Relaxed structures from a DFT study of interstitial H at the threading screw (c-type) dislocation in GaN (P63mc)

They can include metastable forms and reference structures, such as a clean host or a free molecule. Learned potentials proposed many of the starting structures, and made any amorphous part.

The defect in the dipole's cell (Ga336HN336, net moment 1 μB), relaxed in r2SCAN:
673
Lattice="17.5781 -19.2567 2.5678 20.6375 19.2567 -2.5087 0 0 10.3674" pbc="T T T"
N 15.377 13.302 -1.389
N 16.964 10.536 -1.338
N 23.312 10.564 -1.304
N 24.895 13.329 -1.291
N 20.138 10.553 -1.243
N 18.545 13.313 -1.187
N 21.721 13.324 -1.159
N 23.293 16.093 -0.989
Ga 13.749 8.696 -0.918
Ga 26.52 8.73 -0.887
N 20.116 16.083 -0.943
Ga 15.345 11.45 -0.8
Ga 15.343 5.948 -0.66
Ga 24.916 5.992 -0.679
Ga 16.94 8.702 -0.684
Ga 23.327 8.729 -0.668
Ga 24.925 11.477 -0.732
Ga 20.134 8.717 -0.599
Ga 18.536 11.458 -0.618
Ga 21.731 11.47 -0.597
Ga 16.935 14.205 -0.569
Ga 18.539 5.964 -0.511
Ga 21.729 5.979 -0.514
Ga 20.128 14.211 -0.457
Ga 23.322 14.221 -0.508
Ga 16.95 3.213 -0.329
Ga 20.138 3.226 -0.281
Ga 23.316 3.245 -0.35
N 4.251 3.241 -0.25
Ga 18.521 16.953 -0.233
Ga 21.707 16.964 -0.221
Ga 12.197 0.461 0.019
Ga 15.382 0.467 -0.01
Ga 18.563 0.471 0.002
Ga 21.727 0.484 0.009
Ga 24.86 0.517 -0.019
N 32.826 3.227 0.021
N 7.496 3.23 0.057
N 9.263 0.388 0.233
Ga 2.636 2.288 0.234
Ga 23.375 -2.265 0.375
Ga 5.83 2.286 0.353
Ga 34.467 2.262 0.4
N 28.244 -3.173 0.49
Ga 13.824 -2.283 0.48
N 9.053 5.95 0.5
N 31.23 5.966 0.485
Ga 26.548 -2.244 0.604
Ga 31.28 2.313 0.715
N 29.58 3.21 0.669
N 10.62 8.705 0.694
N 29.656 8.732 0.738
Ga 24.973 -5.023 0.78
N 8.947 -3.145 0.775
N 10.739 3.214 0.805
N 7.43 -5.925 0.919
Ga 12.243 -5.022 0.907
Ga 10.633 -2.243 0.937
H 30.073 0.077 0.929
Ga 9.051 2.384 0.87
Ga 7.395 5.031 0.871
Ga 32.881 5.039 0.862
N 28.06 5.969 0.932
N 12.221 5.945 0.969
N 13.792 8.698 1.037
Ga 10.65 -7.769 1.142
Ga 26.565 -7.788 1.079
Ga 8.986 7.778 1.148
N 26.483 8.733 1.068
Ga 28.143 -5.011 1.186
N 31.364 -3.163 1.162
N 15.387 11.446 1.154
N 24.898 11.497 1.223
N 5.814 -3.164 1.316
N 26.487 3.179 1.333
Ga 29.706 5.036 1.324
N 15.371 5.921 1.297
N 24.899 5.958 1.276
N 16.962 8.689 1.27
N 23.312 8.722 1.286
N 18.552 11.463 1.335
Ga 29.737 -7.795 1.445
Ga 9.063 -4.984 1.362
N 13.8 3.137 1.436
Ga 10.583 5.023 1.389
N 18.55 5.934 1.444
N 21.727 5.948 1.44
N 20.137 8.707 1.355
N 21.724 11.48 1.357
N 16.975 14.223 1.385
N 23.308 14.252 1.446
Ga 7.477 -7.769 1.498
N 34.517 -3.171 1.525
Ga 12.163 7.785 1.535
Ga 28.112 7.808 1.547
N 20.138 14.235 1.496
Ga 29.717 -2.255 1.562
N 28.205 0.366 1.645
N 16.971 3.166 1.628
N 23.328 3.183 1.607
Ga 13.755 10.534 1.646
Ga 31.324 -5.046 1.682
N 7.163 -0.371 1.663
N 20.15 3.179 1.675
Ga 26.522 10.568 1.716
N 18.551 16.992 1.721
N 21.715 17.001 1.733
Ga 5.876 -5.031 1.785
N 4.166 -0.391 1.807
N 29.575 -0.226 1.782
Ga 28.122 2.311 1.83
Ga 26.525 5.062 1.815
Ga 15.346 7.781 1.838
Ga 24.928 7.813 1.847
Ga 15.366 13.258 1.842
Ga 7.397 -2.253 1.889
N 1.026 -0.41 1.858
N 32.873 -0.372 1.885
N 36.073 -0.413 1.93
N 15.413 0.394 1.946
N 24.977 0.414 1.945
Ga 13.751 5.026 1.866
Ga 16.949 10.527 1.892
Ga 23.333 10.561 1.926
Ga 24.929 13.319 1.937
N 12.251 0.289 1.974
N 18.587 0.418 1.958
N 21.772 0.425 1.966
Ga 18.543 7.791 1.995
Ga 21.736 7.805 1.999
Ga 20.14 10.546 1.987
Ga 18.545 13.283 2.043
Ga 12.229 2.218 2.052
Ga 16.948 5.041 2.095
Ga 23.334 5.061 2.08
Ga 21.735 13.301 2.07
Ga 4.25 -2.28 2.189
Ga 32.91 -2.294 2.162
N 2.622 2.351 2.19
Ga 20.142 5.052 2.159
Ga 23.325 16.056 2.239
N 15.401 -16.03 2.316
N 18.613 -16.023 2.255
N 17.016 -2.337 2.275
N 20.207 -2.326 2.257
N 23.41 -2.323 2.335
Ga 8.806 0.344 2.308
Ga 15.379 2.287 2.315
Ga 24.935 2.318 2.274
N 5.807 2.38 2.303
Ga 20.133 16.039 2.285
N 13.836 -2.362 2.432
Ga 18.561 2.3 2.394
Ga 21.747 2.31 2.391
N 34.45 2.344 2.361
N 17.004 -13.289 2.507
N 20.214 -13.284 2.512
N 18.614 -5.071 2.482
N 21.812 -5.063 2.53
N 18.61 -10.548 2.607
N 17.012 -7.812 2.63
N 20.214 -7.807 2.615
N 15.419 -5.08 2.583
N 26.64 -2.347 2.584
Ga 2.605 0.462 2.592
Ga 5.719 0.474 2.585
N 13.798 -13.284 2.661
N 23.427 -13.289 2.69
N 15.406 -10.549 2.686
N 21.817 -10.546 2.683
N 25.009 -5.052 2.736
Ga 17.003 -0.453 2.697
Ga 20.179 -0.445 2.699
Ga 23.365 -0.433 2.722
Ga 26.56 -0.444 2.73
Ga 34.503 0.444 2.699
Ga 37.664 0.453 2.673
N 31.243 2.418 2.687
Ga 17.021 -16.974 2.809
N 13.813 -7.815 2.796
N 23.414 -7.801 2.753
Ga 13.845 -0.46 2.751
Ga 31.454 0.561 2.809
N 8.965 2.271 2.826
N 7.423 5.06 2.825
N 32.852 5.087 2.817
N 12.2 -10.537 2.914
N 25.017 -10.55 2.915
N 12.232 -5.09 2.86
N 10.679 -2.421 2.897
N 26.604 -7.795 3.035
Ga 18.614 -3.201 2.975
Ga 21.799 -3.191 3.009
Ga 4.205 3.213 2.977
Ga 15.422 -14.226 3.133
Ga 18.61 -14.221 3.063
Ga 21.795 -14.22 3.147
N 10.609 -7.77 3.099
N 28.207 -5.048 3.145
Ga 15.443 -3.21 3.065
Ga 10.717 -0.535 3.106
N 9.032 7.766 3.106
Ga 17.018 -11.47 3.24
Ga 20.203 -11.466 3.24
Ga 17.027 -5.96 3.202
Ga 20.207 -5.952 3.18
Ga 24.992 -3.172 3.182
Ga 15.432 -8.717 3.343
Ga 18.614 -8.712 3.256
Ga 21.797 -8.708 3.321
Ga 23.388 -5.945 3.308
N 9.01 -4.991 3.323
Ga 7.379 3.179 3.27
Ga 32.897 3.219 3.253
N 29.632 5.04 3.283
Ga 13.832 -11.463 3.392
Ga 23.385 -11.468 3.401
N 29.785 -7.796 3.402
Ga 13.853 -5.973 3.383
Ga 12.302 -3.24 3.363
N 10.628 4.971 3.35
Ga 24.975 -8.711 3.536
N 7.433 -7.754 3.456
N 29.919 -2.392 3.505
N 12.204 7.752 3.493
N 28.067 7.8 3.503
Ga 12.239 -8.702 3.572
Ga 26.558 -5.949 3.602
N 31.408 -5.074 3.633
N 13.791 10.526 3.602
Ga 10.651 -11.462 3.687
Ga 10.655 -5.933 3.726
N 5.844 -4.98 3.743
Ga 28.189 -3.221 3.709
Ga 8.98 5.924 3.724
Ga 31.29 5.952 3.712
N 26.487 10.567 3.671
N 7.429 -2.171 3.847
N 27.957 2.266 3.781
N 13.796 4.985 3.823
N 26.461 5.046 3.77
N 15.377 7.763 3.793
N 24.895 7.805 3.801
N 16.966 10.534 3.845
N 15.38 13.297 3.794
Ga 9.063 -8.692 3.903
Ga 28.149 -8.715 3.868
Ga 29.634 3.223 3.9
N 18.553 7.779 3.948
Ga 10.572 8.696 3.921
N 20.139 10.551 3.941
N 23.313 10.563 3.88
N 24.896 13.329 3.893
Ga 29.746 -5.971 4.035
Ga 9.08 -3.165 3.98
N 12.242 2.176 3.996
Ga 10.565 3.137 3.997
N 16.966 5.011 4.049
N 23.304 5.039 4.033
N 21.725 7.795 3.952
Ga 29.702 8.724 3.966
N 18.547 13.311 3.997
N 21.722 13.324 4.024
Ga 7.478 -5.929 4.146
N 32.995 -2.267 4.11
N 4.255 -2.233 4.145
N 20.139 5.027 4.112
N 24.871 2.282 4.224
Ga 12.154 5.929 4.197
Ga 28.104 5.98 4.163
N 20.118 16.082 4.241
N 23.293 16.093 4.195
N 15.383 2.246 4.268
N 18.558 2.264 4.347
N 21.725 2.275 4.344
Ga 13.749 8.695 4.266
Ga 26.519 8.732 4.297
Ga 31.393 -3.298 4.39
Ga 29.828 -0.699 4.401
Ga 15.346 11.447 4.384
Ga 5.897 -3.176 4.541
N 2.649 0.502 4.544
N 5.851 0.536 4.517
Ga 15.343 5.948 4.524
Ga 24.917 5.991 4.505
Ga 16.941 8.701 4.499
Ga 23.327 8.729 4.516
Ga 24.925 11.478 4.452
N 37.683 0.493 4.627
Ga 26.495 3.263 4.563
Ga 20.134 8.716 4.585
Ga 18.537 11.456 4.566
Ga 21.731 11.469 4.587
Ga 16.937 14.201 4.615
N 13.777 -0.509 4.707
N 16.977 -0.491 4.652
N 20.159 -0.483 4.652
N 23.317 -0.48 4.674
N 26.416 -0.475 4.684
N 31.369 0.407 4.716
N 34.518 0.486 4.654
Ga 13.742 3.198 4.658
Ga 18.539 5.963 4.673
Ga 21.73 5.978 4.669
Ga 20.129 14.21 4.727
Ga 23.322 14.221 4.676
N 17.01 -16.917 4.766
Ga 34.532 -3.239 4.752
Ga 23.32 3.244 4.835
N 18.6 -3.227 4.93
Ga 7.508 -0.404 4.902
Ga 28.001 0.555 4.859
N 4.252 3.241 4.934
Ga 16.951 3.212 4.855
Ga 20.14 3.225 4.903
N 18.607 -14.174 5.017
N 15.393 -3.232 5.021
N 21.805 -3.223 4.966
Ga 4.262 -0.45 5.041
Ga 18.522 16.952 4.951
Ga 21.707 16.963 4.963
N 15.408 -14.179 5.088
N 21.803 -14.166 5.101
N 20.213 -5.964 5.134
N 25.017 -3.217 5.142
Ga 1.065 -0.462 5.087
Ga 32.959 -0.526 5.122
N 10.465 -0.406 5.087
N 17.008 -11.441 5.193
N 20.21 -11.437 5.193
N 18.611 -8.703 5.209
N 17.006 -5.966 5.156
Ga 36.107 -0.478 5.158
Ga 12.198 0.461 5.203
Ga 15.384 0.467 5.174
Ga 18.566 0.471 5.185
Ga 21.737 0.483 5.192
Ga 24.883 0.514 5.158
N 7.496 3.23 5.241
N 32.831 3.224 5.209
N 13.807 -11.438 5.347
N 15.406 -8.703 5.297
N 21.816 -8.704 5.275
N 13.796 -5.962 5.339
N 23.419 -5.964 5.264
N 12.167 -3.205 5.326
N 23.412 -11.449 5.355
N 9.264 0.388 5.417
Ga 2.638 2.288 5.418
Ga 15.427 -16.056 5.542
Ga 18.608 -16.049 5.483
N 12.199 -8.7 5.528
N 25.016 -8.719 5.492
Ga 17.006 -2.284 5.504
Ga 20.193 -2.278 5.485
Ga 5.83 2.286 5.537
N 10.608 -11.46 5.644
N 26.617 -5.961 5.561
Ga 23.379 -2.264 5.561
Ga 34.476 2.265 5.587
Ga 17.016 -13.3 5.736
Ga 20.197 -13.295 5.741
N 10.591 -5.933 5.686
Ga 18.61 -5.034 5.712
N 28.245 -3.187 5.662
Ga 13.825 -2.283 5.664
N 9.053 5.949 5.684
N 31.231 5.964 5.67
Ga 18.609 -10.543 5.837
N 28.198 -8.729 5.825
Ga 20.204 -7.787 5.845
Ga 15.426 -5.037 5.813
Ga 21.796 -5.029 5.759
Ga 26.56 -2.246 5.79
N 29.583 3.205 5.846
Ga 13.84 -13.293 5.889
Ga 23.379 -13.302 5.917
Ga 15.427 -10.543 5.917
Ga 21.794 -10.543 5.912
N 9.02 -8.697 5.859
Ga 17.02 -7.789 5.86
Ga 31.275 2.286 5.88
N 10.619 8.702 5.877
N 29.656 8.731 5.922
Ga 13.833 -7.789 6.026
Ga 23.389 -7.788 5.982
N 29.791 -5.958 5.991
Ga 24.976 -5.021 5.963
N 8.947 -3.145 5.959
N 10.739 3.213 5.988
Ga 32.881 5.033 6.047
Ga 24.978 -10.556 6.142
Ga 12.239 -10.541 6.141
N 7.43 -5.924 6.103
Ga 12.243 -5.022 6.091
Ga 10.634 -2.243 6.12
Ga 9.052 2.384 6.054
Ga 7.395 5.03 6.055
N 28.063 5.965 6.118
N 12.222 5.944 6.153
N 13.792 8.696 6.221
Ga 10.65 -7.768 6.326
Ga 26.564 -7.79 6.261
N 31.383 -3.177 6.327
Ga 8.985 7.776 6.332
N 26.484 8.732 6.252
N 15.389 11.441 6.338
Ga 28.142 -5.02 6.369
N 24.898 11.497 6.407
Ga 9.063 -4.983 6.546
N 5.814 -3.164 6.5
N 26.494 3.172 6.519
Ga 29.709 5.026 6.509
N 15.371 5.92 6.48
N 24.901 5.956 6.46
N 16.963 8.687 6.453
N 20.137 8.706 6.539
N 23.312 8.722 6.47
N 18.552 11.463 6.519
N 21.724 11.48 6.54
Ga 29.738 -7.798 6.629
N 13.8 3.136 6.619
Ga 10.583 5.022 6.572
N 18.55 5.933 6.628
N 21.728 5.948 6.624
N 16.975 14.22 6.569
N 23.308 14.253 6.63
Ga 7.477 -7.769 6.682
N 34.523 -3.176 6.709
Ga 29.718 -2.276 6.727
Ga 12.163 7.784 6.719
Ga 28.114 7.806 6.731
N 20.137 14.236 6.68
N 7.164 -0.371 6.847
N 16.971 3.165 6.811
N 23.329 3.183 6.791
Ga 13.756 10.532 6.83
Ga 31.328 -5.048 6.869
N 28.228 0.351 6.867
N 20.151 3.179 6.859
Ga 26.522 10.567 6.9
N 18.544 16.991 6.904
N 21.712 17.001 6.917
Ga 5.877 -5.03 6.968
N 1.028 -0.41 7.042
N 4.167 -0.391 6.991
Ga 28.126 2.293 7.023
Ga 13.751 5.026 7.05
Ga 26.527 5.057 6.997
Ga 15.346 7.78 7.022
Ga 24.929 7.812 7.03
Ga 15.367 13.254 7.024
Ga 7.397 -2.253 7.072
N 32.902 -0.393 7.078
N 36.077 -0.414 7.116
N 29.525 -0.3 7.143
N 15.412 0.394 7.129
N 18.586 0.418 7.141
N 21.77 0.425 7.149
N 24.968 0.41 7.12
Ga 16.95 10.525 7.076
Ga 23.333 10.56 7.11
Ga 24.929 13.319 7.121
N 12.251 0.289 7.158
Ga 12.229 2.218 7.235
Ga 18.543 7.79 7.179
Ga 21.737 7.805 7.183
Ga 20.14 10.545 7.171
Ga 18.544 13.283 7.226
Ga 16.948 5.041 7.279
Ga 20.143 5.051 7.343
Ga 23.335 5.06 7.264
Ga 21.734 13.301 7.254
N 18.616 -16.021 7.438
Ga 4.251 -2.28 7.373
N 20.207 -2.326 7.441
Ga 32.909 -2.313 7.352
N 2.623 2.351 7.374
Ga 23.323 16.057 7.422
N 15.407 -16.027 7.499
N 17.016 -2.337 7.459
N 23.409 -2.325 7.519
Ga 8.806 0.344 7.493
Ga 15.379 2.287 7.498
Ga 24.934 2.313 7.455
N 34.454 2.338 7.546
N 5.807 2.38 7.486
Ga 20.128 16.04 7.468
N 13.836 -2.362 7.615
Ga 18.561 2.3 7.577
Ga 21.747 2.309 7.574
N 17.006 -13.287 7.69
N 20.215 -13.284 7.695
N 18.613 -5.071 7.666
N 21.81 -5.064 7.714
N 13.797 -13.285 7.845
N 18.61 -10.548 7.79
N 17.012 -7.812 7.813
N 20.213 -7.807 7.799
N 15.418 -5.08 7.766
N 26.64 -2.357 7.768
Ga 2.606 0.462 7.776
Ga 5.719 0.474 7.769
N 23.427 -13.29 7.874
N 15.406 -10.55 7.87
N 21.816 -10.547 7.867
N 23.412 -7.803 7.936
N 25.006 -5.057 7.918
Ga 13.845 -0.46 7.934
Ga 17.003 -0.453 7.88
Ga 20.178 -0.445 7.882
Ga 23.361 -0.434 7.905
Ga 26.551 -0.445 7.907
Ga 34.501 0.439 7.892
Ga 31.399 0.53 7.889
Ga 37.665 0.452 7.859
N 31.249 2.405 7.854
Ga 17.025 -16.973 7.993
N 13.813 -7.815 7.979
N 12.232 -5.091 8.043
N 8.966 2.271 8.01
N 7.423 5.06 8.008
N 32.852 5.079 8.002
N 25.016 -10.553 8.098
N 12.2 -10.537 8.098
N 10.679 -2.421 8.08
Ga 18.611 -14.22 8.247
N 26.599 -7.805 8.217
Ga 15.442 -3.21 8.248
Ga 18.613 -3.201 8.159
Ga 21.797 -3.192 8.193
Ga 4.206 3.213 8.161
Ga 15.424 -14.224 8.317
Ga 21.796 -14.221 8.331
N 10.609 -7.771 8.283
N 28.193 -5.078 8.328
Ga 10.718 -0.535 8.289
N 9.031 7.767 8.29
Ga 17.018 -11.469 8.423
Ga 20.203 -11.466 8.424
Ga 18.614 -8.712 8.44
Ga 17.027 -5.96 8.386
Ga 20.206 -5.953 8.363
Ga 24.989 -3.175 8.365
Ga 32.889 3.204 8.427
Ga 15.431 -8.717 8.527
Ga 21.795 -8.709 8.505
Ga 23.385 -5.947 8.491
N 9.01 -4.991 8.507
Ga 12.302 -3.24 8.547
Ga 7.379 3.179 8.454
N 10.627 4.971 8.534
N 29.634 5.028 8.469
Ga 13.831 -11.464 8.576
Ga 23.384 -11.47 8.585
N 7.433 -7.754 8.639
N 29.784 -7.803 8.585
Ga 13.852 -5.973 8.567
Ga 24.971 -8.717 8.72
N 29.901 -2.512 8.651
N 12.204 7.752 8.677
N 28.068 7.797 8.687
Ga 12.239 -8.703 8.756
Ga 26.547 -5.963 8.788
N 31.41 -5.087 8.82
N 13.789 10.528 8.786
Ga 10.651 -11.464 8.871
Ga 10.655 -5.933 8.91
N 5.844 -4.98 8.927
Ga 28.165 -3.258 8.894
Ga 8.98 5.924 8.908
Ga 31.29 5.947 8.893
N 26.487 10.566 8.855
N 7.428 -2.171 9.031
N 27.95 2.266 8.98
N 13.796 4.986 9.007
N 26.458 5.047 8.952
N 15.376 7.764 8.977
N 24.894 7.805 8.984
Ga 9.063 -8.693 9.086
Ga 28.148 -8.719 9.051
Ga 29.638 3.205 9.082
N 18.552 7.78 9.132
N 21.724 7.796 9.136
Ga 10.572 8.696 9.105
Ga 29.702 8.722 9.149
Ga 29.745 -5.978 9.216
Ga 9.079 -3.165 9.164
Ga 29.653 -0.711 9.173
N 12.242 2.176 9.18
Ga 10.565 3.137 9.181
N 16.966 5.012 9.233
N 23.303 5.04 9.217
Ga 7.478 -5.929 9.33
N 32.978 -2.284 9.299
N 4.254 -2.233 9.329
N 20.138 5.028 9.296
Ga 28.105 5.975 9.344
N 24.866 2.281 9.407
Ga 12.153 5.93 9.38
N 15.382 2.246 9.452
N 18.556 2.265 9.531
N 21.722 2.275 9.527
Ga 31.375 -3.306 9.588
Ga 5.896 -3.176 9.724
N 2.644 0.501 9.729
N 5.849 0.536 9.701
Ga 26.488 3.266 9.745
N 16.975 -0.491 9.835
N 20.153 -0.483 9.835
N 31.26 0.342 9.835
N 34.482 0.477 9.845
N 37.67 0.49 9.812
Ga 13.742 3.199 9.842
N 17.012 -16.918 9.95
Ga 34.524 -3.238 9.935
N 13.776 -0.509 9.89
N 23.301 -0.48 9.858
N 26.362 -0.495 9.866
Ga 27.95 0.524 10.023
N 18.598 -3.227 10.113
N 21.802 -3.224 10.15
Ga 7.506 -0.404 10.086
N 18.607 -14.174 10.201
N 15.392 -3.232 10.205
Ga 4.259 -0.45 10.225
N 15.408 -14.18 10.272
N 21.803 -14.166 10.285
N 17.006 -5.967 10.34
N 20.212 -5.964 10.318
N 25.011 -3.224 10.325
Ga 1.058 -0.462 10.27
Ga 32.88 -0.514 10.271
Ga 36.085 -0.479 10.339
N 10.464 -0.406 10.27
N 17.008 -11.441 10.377
N 20.21 -11.438 10.377
N 18.61 -8.703 10.393
N 23.417 -5.966 10.448
N 13.806 -11.44 10.53
N 23.412 -11.449 10.539
N 15.406 -8.704 10.48
N 21.815 -8.705 10.459
N 13.796 -5.963 10.523
N 12.167 -3.206 10.51
Ga 15.427 -16.058 10.726
Ga 18.608 -16.049 10.667
N 12.199 -8.701 10.712
N 25.016 -8.718 10.676
N 26.617 -5.96 10.747
Ga 17.005 -2.284 10.688
Ga 20.191 -2.279 10.669
N 10.608 -11.463 10.828
Ga 17.016 -13.3 10.92
Ga 20.197 -13.295 10.925
N 10.591 -5.934 10.87
Ga 18.61 -5.035 10.896
Ga 21.795 -5.03 10.943
Ga 18.609 -10.543 11.021
N 9.02 -8.698 11.043
N 28.197 -8.729 11.009
Ga 17.019 -7.79 11.044
Ga 20.204 -7.788 11.029
Ga 15.425 -5.038 10.997
Ga 13.838 -13.297 11.071
Ga 23.379 -13.302 11.101
Ga 15.426 -10.544 11.1
Ga 21.794 -10.543 11.096
Ga 13.833 -7.79 11.21
Ga 23.388 -7.788 11.166
N 29.787 -5.956 11.174
Ga 24.979 -10.555 11.326
Ga 12.239 -10.543 11.325
